Relaxed structures: Fm-3m GeTe(110) on F-43m BAs(110)

2 cells of GeTe(110) on 3 of BAs(110), with [001] along [1-1-2]; the film is strained by −1.5% and −1.5% in the plane and +0.9% along its normal. The learned potential PET-MAD placed the film on the substrate, for up to three pairs of terminations. DFT then relaxed up to 6 Å on each side of the interface, with the rest of the substrate held and the rest of the film rigid, and the same atoms of each slab alone.

The strained slab of Fm-3m GeTe(110) alone (22 Ge and 22 Te atoms), relaxed in r2SCAN+rVV10:
44
Lattice="3.3803 4.7805 0 -6.7606 4.7805 0 0 0 34.56" pbc="T T F"
Te 0.725 6.544 6.644
Te -2.655 8.935 6.644
Ge -0.826 4.352 6.928
Ge -4.206 6.742 6.928
Ge -0.893 0.67 8.56
Ge -4.273 3.06 8.56
Te 0.736 2.975 8.791
Te -2.644 5.365 8.791
Te 0.751 6.583 10.95
Te -2.629 8.973 10.95
Ge -0.823 4.357 11.073
Ge -4.203 6.747 11.073
Te 0.768 3.021 13.039
Te -2.613 5.411 13.039
Ge 2.458 5.411 13.039
Ge -0.922 7.802 13.039
Ge -0.922 4.216 15.161
Ge -4.303 6.606 15.161
Te 0.768 6.607 15.161
Te -2.612 8.997 15.161
Te 0.768 3.021 17.282
Te -2.613 5.411 17.282
Ge 2.458 5.411 17.282
Ge -0.922 7.802 17.282
Ge -0.922 4.216 19.404
Ge -4.303 6.606 19.404
Te 0.768 6.607 19.404
Te -2.612 8.997 19.404
Te 0.768 3.021 21.525
Te -2.613 5.411 21.525
Ge 2.458 5.411 21.525
Ge -0.922 7.802 21.525
Ge -0.833 4.35 23.488
Ge -4.214 6.74 23.488
Te 0.741 6.571 23.582
Te -2.639 8.961 23.582
Te 0.73 2.97 25.759
Te -2.651 5.36 25.759
Ge -0.895 0.664 26.015
Ge -4.275 3.054 26.015
Ge -0.841 4.329 27.615
Ge -4.221 6.719 27.615
Te 0.722 6.534 27.928
Te -2.659 8.924 27.928
